Relaxed surfaces of BaTeO3 (P21/m)

Miller indices refer to the conventional cell with roughly a = 4.6 Å, b = 6.0 Å, c = 7.1 Å, beta = 109.0°. A slab's termination, or an adsorbate's site, needn't be the most stable one. Unless it was free, the lattice is the bulk crystal's, which may come from another functional.

A (001) slab (4 Ba, 12 O and 4 Te atoms), relaxed in r2SCAN+rVV10:
20
Lattice="4.6087 0 0 0 5.8916 0 0 0 27.744" pbc="T T F"
Te 0.087 1.473 8.08
O 1.953 1.473 8.163
O 4.436 0.048 9.273
O 4.436 2.898 9.273
Ba 2.185 4.419 9.314
Ba 4.395 1.473 11.71
O 2.138 3.019 11.685
O 2.138 5.819 11.685
Te 1.981 4.419 12.914
O 0.12 4.419 13.114
O 3.764 1.473 14.63
Te 1.902 1.473 14.83
Ba 4.097 4.419 16.034
O 1.746 0.073 16.059
O 1.746 2.873 16.059
Ba 1.699 1.473 18.43
O 4.057 2.993 18.471
O 4.057 5.844 18.471
O 1.931 4.419 19.581
Te 3.797 4.419 19.664

A (110) slab (6 Ba, 18 O and 6 Te atoms), relaxed in r2SCAN+rVV10:
30
Lattice="7.2544 0 0 -1.6942 7.2857 0 0 0 25.088" pbc="T T F"
O 2.246 0.394 7.993
Te -0.641 6.295 8.315
O 5.654 2.309 8.596
O 3.443 4.37 8.561
Ba 1.204 2.702 8.884
O 0.482 5.246 9.378
Ba 2.792 6.982 9.443
Te 4.663 3.483 9.659
O 5.607 7.066 9.687
O 3.476 2.204 10.366
O 0.456 2.825 11.414
O 3.851 5.143 11.828
Te 6.525 1.487 11.96
O 1.72 6.996 12.008
Ba -0.574 5.348 12.108
Ba 2.745 2.216 12.98
O 0.452 0.568 13.08
Te 2.901 6.078 13.128
O 5.575 2.421 13.26
O 1.716 4.739 13.674
O 5.95 5.361 14.722
O 3.819 0.498 15.401
Te 4.763 4.081 15.429
Ba 6.634 0.582 15.645
O 1.69 2.319 15.71
Ba 0.967 4.862 16.204
O 5.983 3.194 16.527
O 3.772 5.255 16.492
Te 2.813 1.269 16.773
O -0.074 7.17 17.095

A (001) slab (6 Ba, 18 O and 6 Te atoms), relaxed in r2SCAN+rVV10 with the first 14 atoms held:
30
Lattice="4.6087 0 0 0 5.8916 0 0 0 34.4904" pbc="T T F"
Te 1.983 4.419 12.874
O 0.119 4.419 13.098
O 3.764 1.473 14.646
Te 1.901 1.473 14.87
Ba 4.103 4.419 15.964
O 1.754 0.064 16.086
O 1.754 2.881 16.086
O 4.071 3.01 18.405
O 4.071 5.827 18.405
Ba 1.723 1.473 18.526
Te 3.925 4.419 19.621
O 2.061 4.419 19.844
O 1.098 1.473 21.393
Te 3.843 1.473 21.616
Te 0.081 1.473 8.06
O 1.947 1.473 8.135
O 4.433 0.047 9.252
O 4.433 2.898 9.252
Ba 2.182 4.419 9.278
O 2.133 3.017 11.649
O 2.133 5.82 11.649
Ba 4.392 1.473 11.702
O 3.692 0.071 22.841
O 3.692 2.875 22.841
Ba 1.434 4.419 22.789
Ba 3.644 1.473 25.212
O 1.393 2.993 25.238
O 1.393 5.844 25.238
Te 1.136 4.419 26.431
O 3.878 4.419 26.355
